Relaxed point defects in Ga3AlTe4 (P3m1)

Each is one defect in a periodic cell, named by the atoms that it adds and removes. Nearby atoms may have rearranged, and its site needn't be the most stable one. Unless it was free, the lattice is the bulk crystal's, which may come from another functional.

One interstitial Ga atom (Al16Ga49Te64, charge +1), relaxed in r2SCAN+rVV10:
129
Lattice="16.2775 0 0 8.1388 14.0968 0 0 0 17.0776" pbc="T T T"
Te 2.047 1.17 1.791
Te 6.122 1.165 1.795
Te 10.167 1.166 1.792
Te 14.242 1.176 1.795
Te 4.088 4.698 1.801
Te 8.155 4.693 1.804
Te 12.215 4.713 1.789
Te 16.289 4.711 1.791
Te 6.114 8.211 1.795
Te 10.191 8.216 1.793
Te 14.254 8.223 1.81
Te 18.322 8.22 1.812
Te 8.151 11.741 1.795
Te 12.227 11.738 1.791
Te 16.286 11.738 1.806
Te 20.345 11.735 1.79
Ga 4.088 2.344 3.046
Ga 12.199 2.36 3.032
Ga 16.287 2.361 3.033
Ga 8.152 9.387 3.042
Ga 10.195 12.915 3.044
Ga 22.379 12.914 3.035
Ga 8.147 2.347 3.071
Ga 6.126 5.867 3.071
Ga 10.185 5.874 3.071
Ga 14.254 5.872 3.068
Ga 18.331 5.869 3.068
Ga 12.219 9.396 3.068
Ga 16.29 9.394 3.076
Ga 20.365 9.391 3.067
Ga 14.255 12.917 3.066
Ga 18.321 12.917 3.066
Ga 8.146 2.346 5.499
Ga 4.142 2.388 5.469
Ga 12.141 2.391 5.454
Ga 16.281 2.387 5.451
Ga 6.117 5.869 5.499
Ga 10.187 5.876 5.5
Ga 14.259 5.873 5.495
Ga 18.323 5.871 5.495
Ga 8.144 9.315 5.464
Ga 12.22 9.397 5.494
Ga 16.29 9.394 5.501
Ga 20.357 9.394 5.495
Ga 10.202 12.908 5.462
Ga 14.252 12.915 5.493
Ga 18.324 12.915 5.493
Ga 22.36 12.903 5.452
Te 2.05 1.188 6.691
Te 14.224 1.188 6.672
Te 8.141 11.718 6.686
Te 6.113 1.169 6.76
Te 10.178 1.172 6.757
Te 4.078 4.701 6.764
Te 8.151 4.698 6.758
Te 12.22 4.701 6.76
Te 16.287 4.698 6.766
Te 6.109 8.217 6.763
Te 10.184 8.225 6.764
Te 14.249 8.221 6.759
Te 18.324 8.218 6.759
Te 12.211 11.747 6.759
Te 16.287 11.749 6.757
Te 20.356 11.744 6.762
Ga 16.271 0.005 8.556
Te 8.128 2.348 10.3
Te 4.06 2.356 10.282
Te 12.199 2.353 10.29
Te 6.09 5.881 10.299
Te 10.166 5.881 10.301
Te 14.225 5.88 10.278
Te 18.309 5.884 10.281
Te 8.123 9.402 10.282
Te 12.191 9.397 10.282
Te 16.267 9.401 10.3
Te 20.337 9.397 10.282
Te 14.239 12.931 10.288
Te 18.297 12.932 10.284
Te 16.267 2.386 10.378
Te 10.191 12.91 10.376
Te 22.349 12.912 10.366
Ga 2.059 1.2 11.61
Ga 6.087 1.184 11.577
Ga 10.163 1.182 11.578
Ga 14.198 1.195 11.611
Ga 4.054 4.702 11.574
Ga 8.124 4.703 11.57
Ga 12.196 4.702 11.575
Ga 16.266 4.807 11.597
Ga 6.091 8.23 11.576
Ga 10.153 8.231 11.574
Ga 14.224 8.226 11.568
Ga 18.301 8.228 11.57
Ga 8.126 11.711 11.611
Ga 12.284 11.703 11.6
Ga 20.249 11.703 11.596
Ga 16.267 11.755 11.57
Al 8.129 4.704 14.044
Al 14.233 8.226 14.048
Al 18.301 8.226 14.049
Al 16.271 11.755 14.049
Al 2.037 1.191 14.08
Al 6.096 1.182 14.054
Al 10.166 1.184 14.054
Al 14.224 1.189 14.08
Al 4.057 4.706 14.052
Al 12.204 4.702 14.051
Al 16.266 4.717 14.071
Al 6.094 8.231 14.053
Al 10.166 8.228 14.052
Al 8.131 11.741 14.081
Al 12.212 11.747 14.076
Al 20.329 11.751 14.071
Te 4.071 2.362 15.328
Te 8.132 2.359 15.31
Te 12.192 2.361 15.33
Te 16.268 2.362 15.32
Te 6.096 5.877 15.304
Te 10.165 5.874 15.302
Te 14.228 5.883 15.323
Te 18.304 5.881 15.321
Te 8.132 9.391 15.326
Te 12.201 9.394 15.322
Te 16.267 9.403 15.308
Te 20.333 9.399 15.316
Te 10.171 12.93 15.318
Te 14.245 12.931 15.323
Te 18.297 12.934 15.32
Te 22.37 12.929 15.317

One interstitial Al atom (Al17Ga48Te64, charge +2, atomic moments summing to 0.5 μB), relaxed in r2SCAN+rVV10:
129
Lattice="16.2775 0 0 8.1388 14.0968 0 0 0 17.0776" pbc="T T T"
Te 2.04 1.178 1.792
Te 6.103 1.177 1.811
Te 10.18 1.178 1.809
Te 14.241 1.181 1.791
Te 4.073 4.699 1.813
Te 8.143 4.701 1.806
Te 12.212 4.699 1.808
Te 16.281 4.715 1.785
Te 6.112 8.227 1.814
Te 10.175 8.226 1.813
Te 14.248 8.223 1.797
Te 18.319 8.222 1.798
Te 8.143 11.746 1.794
Te 12.224 11.74 1.786
Te 16.287 11.75 1.794
Te 20.341 11.742 1.782
Ga 16.281 2.369 3.025
Ga 10.195 12.916 3.025
Ga 22.372 12.92 3.023
Ga 4.065 2.347 3.067
Ga 8.145 2.355 3.069
Ga 12.219 2.351 3.068
Ga 6.114 5.873 3.074
Ga 10.179 5.872 3.072
Ga 14.251 5.879 3.065
Ga 18.316 5.879 3.068
Ga 8.145 9.411 3.068
Ga 12.221 9.397 3.064
Ga 16.287 9.4 3.058
Ga 20.349 9.401 3.065
Ga 14.256 12.918 3.061
Ga 18.319 12.922 3.062
Ga 16.279 2.4 5.443
Ga 10.222 12.898 5.443
Ga 22.34 12.9 5.44
Ga 4.149 2.395 5.505
Ga 8.144 2.358 5.497
Ga 12.131 2.397 5.506
Ga 6.115 5.867 5.501
Ga 10.176 5.868 5.501
Ga 14.246 5.883 5.491
Ga 18.318 5.88 5.494
Ga 8.143 9.306 5.507
Ga 12.22 9.394 5.489
Ga 16.286 9.398 5.485
Ga 20.348 9.394 5.492
Ga 14.255 12.916 5.487
Ga 18.31 12.922 5.489
Te 1.998 1.154 6.715
Te 14.274 1.156 6.708
Te 8.139 11.787 6.707
Te 6.118 1.165 6.769
Te 10.161 1.168 6.775
Te 4.069 4.711 6.776
Te 8.142 4.699 6.767
Te 12.215 4.715 6.779
Te 16.278 4.7 6.763
Te 6.095 8.216 6.776
Te 10.191 8.218 6.776
Te 14.249 8.227 6.756
Te 18.313 8.225 6.757
Te 12.215 11.745 6.761
Te 16.281 11.747 6.757
Te 20.348 11.749 6.76
Al 0.003 -0.001 8.563
Te 4.069 2.352 10.274
Te 8.134 2.351 10.283
Te 12.198 2.351 10.273
Te 6.1 5.873 10.283
Te 10.166 5.872 10.285
Te 14.22 5.88 10.26
Te 18.322 5.882 10.258
Te 8.135 9.394 10.271
Te 12.199 9.382 10.255
Te 16.274 9.401 10.267
Te 20.347 9.384 10.259
Te 10.144 12.94 10.35
Te 14.251 12.932 10.262
Te 18.298 12.934 10.264
Te 22.416 12.942 10.338
Te 16.277 2.307 10.354
Ga 16.271 4.815 11.547
Ga 2.09 1.203 11.627
Ga 6.103 1.178 11.568
Ga 10.16 1.182 11.571
Ga 14.179 1.202 11.619
Ga 4.065 4.703 11.566
Ga 8.128 4.7 11.571
Ga 12.194 4.7 11.568
Ga 6.098 8.217 11.565
Ga 10.168 8.219 11.566
Ga 14.24 8.232 11.552
Ga 18.299 8.231 11.553
Ga 8.135 11.684 11.62
Ga 12.304 11.687 11.557
Ga 16.27 11.742 11.557
Ga 20.245 11.691 11.552
Al 6.097 1.18 14.047
Al 10.168 1.181 14.048
Al 4.065 4.695 14.044
Al 8.129 4.699 14.048
Al 12.198 4.694 14.045
Al 16.274 4.693 14.039
Al 6.103 8.225 14.043
Al 10.163 8.225 14.044
Al 14.236 8.227 14.032
Al 18.304 8.226 14.031
Al 16.272 11.746 14.036
Al 20.349 11.751 14.045
Al 2.047 1.183 14.097
Al 14.219 1.18 14.09
Al 8.135 11.727 14.091
Al 12.2 11.747 14.05
Te 8.133 2.348 15.307
Te 4.078 2.359 15.333
Te 12.191 2.357 15.332
Te 16.269 2.357 15.311
Te 6.093 5.878 15.3
Te 10.168 5.875 15.299
Te 14.241 5.872 15.283
Te 18.304 5.874 15.29
Te 8.133 9.383 15.333
Te 12.202 9.397 15.3
Te 16.271 9.397 15.292
Te 20.34 9.4 15.293
Te 10.175 12.917 15.319
Te 14.238 12.922 15.295
Te 18.311 12.92 15.293
Te 22.373 12.917 15.318
